Relaxed surfaces of FePd2 (I4/mmm)

Miller indices refer to the conventional cell with roughly a = 2.8 Å, c = 11.3 Å. A slab's termination, or an adsorbate's site, needn't be the most stable one. Unless it was free, the lattice is the bulk crystal's, which may come from another functional.

A (103) slab (4 Fe and 8 Pd atoms, net moment 15.5 μB), relaxed in RPBE:
12
Lattice="2.7938 0 0 -1.3969 7.0785 0 0 0 21.1567" pbc="T T F"
Pd 0 1.511 7.242
Pd 0 6.005 7.154
Fe 1.397 3.746 7.312
Pd 0 4.364 9.413
Fe 1.397 2.072 9.463
Pd 1.397 6.893 9.487
Fe 1.397 0.507 11.693
Pd 0 2.764 11.67
Pd 1.397 5.293 11.743
Fe 0 5.911 13.844
Pd 0 1.068 13.914
Pd 1.397 3.652 14.002

A (103) slab with S added as an adsorbate (12 Fe, 24 Pd and 1 S atoms, net moment 45.9 μB), relaxed in RPBE with the first 18 atoms held:
37
Lattice="-4.1907 7.0785 0 -4.1907 -7.0785 0 0 0 21.1567" pbc="T T F"
Pd -6.985 -1.073 5.904
Pd -4.191 -1.073 5.904
Pd -1.397 -1.073 5.904
Pd -4.191 -5.568 5.992
Pd -5.588 1.511 5.992
Pd -2.794 1.511 5.992
Fe -5.588 -3.332 6.062
Fe -2.794 -3.332 6.062
Fe -4.191 3.746 6.062
Pd -4.191 -2.715 8.163
Pd -5.588 -0.185 8.237
Pd -2.794 -0.185 8.237
Fe -6.985 2.072 8.213
Fe -4.191 2.072 8.213
Fe -1.397 2.072 8.213
Pd -5.588 4.364 8.163
Pd -2.794 4.364 8.163
Pd -4.191 6.893 8.237
Pd -4.191 -4.315 10.407
Fe -6.985 0.512 10.412
Fe -4.181 0.512 10.417
Fe -1.407 0.512 10.417
Pd -5.588 2.764 10.407
Pd -2.794 2.757 10.427
Pd -5.581 -1.779 10.508
Pd -2.794 -1.78 10.519
Pd -4.198 5.299 10.508
Pd -4.18 -6.046 12.624
Fe -6.985 -1.212 12.606
Pd -5.599 1.032 12.624
Pd -5.594 -3.458 12.743
Fe -4.213 -1.24 12.687
Fe -1.375 -1.24 12.687
Pd -2.794 1.113 12.678
Pd -4.184 3.621 12.743
Pd -2.794 -3.522 12.751
S -2.794 -0.643 14.333

A (103) slab with S added as an adsorbate (12 Fe, 24 Pd and 1 S atoms, net moment 45.6 μB), relaxed in RPBE with the first 18 atoms held:
37
Lattice="-4.1907 7.0785 0 -4.1907 -7.0785 0 0 0 21.1567" pbc="T T F"
Pd -6.985 -1.073 5.904
Pd -4.191 -1.073 5.904
Pd -1.397 -1.073 5.904
Pd -4.191 -5.568 5.992
Pd -5.588 1.511 5.992
Pd -2.794 1.511 5.992
Fe -5.588 -3.332 6.062
Fe -2.794 -3.332 6.062
Fe -4.191 3.746 6.062
Pd -4.191 -2.715 8.163
Pd -5.588 -0.185 8.237
Pd -2.794 -0.185 8.237
Fe -6.985 2.072 8.213
Fe -4.191 2.072 8.213
Fe -1.397 2.072 8.213
Pd -5.588 4.364 8.163
Pd -2.794 4.364 8.163
Pd -4.191 6.893 8.237
Pd -4.191 -4.314 10.419
Fe -6.985 0.511 10.408
Fe -4.173 0.512 10.407
Fe -1.415 0.512 10.407
Pd -5.587 2.764 10.419
Pd -2.794 2.778 10.411
Pd -5.575 -1.77 10.521
Pd -2.794 -1.795 10.515
Pd -4.203 5.309 10.521
Pd -4.191 -6.084 12.622
Fe -6.985 -1.231 12.608
Pd -5.587 0.995 12.622
Pd -2.794 1.076 12.624
Pd -5.601 -3.474 12.747
Fe -4.156 -1.214 12.699
Fe -1.432 -1.214 12.699
Pd -4.178 3.604 12.747
Pd -2.794 -3.619 12.843
S -2.794 -1.815 14.383

A (103) slab with S added as an adsorbate (12 Fe, 24 Pd and 1 S atoms, net moment 45.5 μB), relaxed in RPBE with the first 18 atoms held:
37
Lattice="-4.1907 7.0785 0 -4.1907 -7.0785 0 0 0 21.1567" pbc="T T F"
Pd -6.985 -1.073 5.904
Pd -4.191 -1.073 5.904
Pd -1.397 -1.073 5.904
Pd -4.191 -5.568 5.992
Pd -5.588 1.511 5.992
Pd -2.794 1.511 5.992
Fe -5.588 -3.332 6.062
Fe -2.794 -3.332 6.062
Fe -4.191 3.746 6.062
Pd -4.191 -2.715 8.163
Pd -5.588 -0.185 8.237
Pd -2.794 -0.185 8.237
Fe -6.985 2.072 8.213
Fe -4.191 2.072 8.213
Fe -1.397 2.072 8.213
Pd -5.588 4.364 8.163
Pd -2.794 4.364 8.163
Pd -4.191 6.893 8.237
Pd -4.191 -4.325 10.42
Fe -6.973 0.501 10.423
Fe -4.191 0.525 10.405
Fe -1.409 0.501 10.423
Pd -5.591 2.775 10.419
Pd -2.791 2.775 10.419
Pd -5.573 -1.788 10.512
Pd -2.809 -1.788 10.512
Pd -4.191 5.295 10.487
Fe -6.979 -1.202 12.591
Fe -1.402 -1.202 12.591
Pd -5.584 1.053 12.626
Pd -2.798 1.053 12.626
Pd -4.191 -6.077 12.65
Fe -4.191 -1.157 12.677
Pd -4.191 3.625 12.738
Pd -5.637 -3.518 12.821
Pd -2.745 -3.518 12.821
S -4.191 -2.546 14.372

A (103) slab (12 Fe and 24 Pd atoms, net moment 46.2 μB), relaxed in RPBE with the first 18 atoms held:
36
Lattice="-4.1907 7.0785 0 -4.1907 -7.0785 0 0 0 21.1567" pbc="T T F"
Pd -6.985 -1.073 5.904
Pd -4.191 -1.073 5.904
Pd -1.397 -1.073 5.904
Pd -4.191 -5.568 5.992
Pd -5.588 1.511 5.992
Pd -2.794 1.511 5.992
Fe -5.588 -3.332 6.062
Fe -2.794 -3.332 6.062
Fe -4.191 3.746 6.062
Pd -4.191 -2.715 8.163
Pd -5.588 -0.185 8.237
Pd -2.794 -0.185 8.237
Fe -6.985 2.072 8.213
Fe -4.191 2.072 8.213
Fe -1.397 2.072 8.213
Pd -5.588 4.364 8.163
Pd -2.794 4.364 8.163
Pd -4.191 6.893 8.237
Pd -4.19 -4.307 10.421
Fe -6.985 0.52 10.436
Fe -4.193 0.52 10.435
Fe -1.395 0.52 10.435
Pd -5.588 2.772 10.421
Pd -2.794 2.77 10.419
Pd -5.588 -1.775 10.494
Pd -2.794 -1.772 10.496
Pd -4.19 5.304 10.494
Fe -6.985 -1.158 12.591
Fe -4.195 -1.159 12.592
Fe -1.392 -1.159 12.592
Pd -4.191 -5.998 12.669
Pd -5.588 1.081 12.669
Pd -2.794 1.074 12.661
Pd -5.588 -3.416 12.765
Pd -2.794 -3.411 12.765
Pd -4.191 3.662 12.765
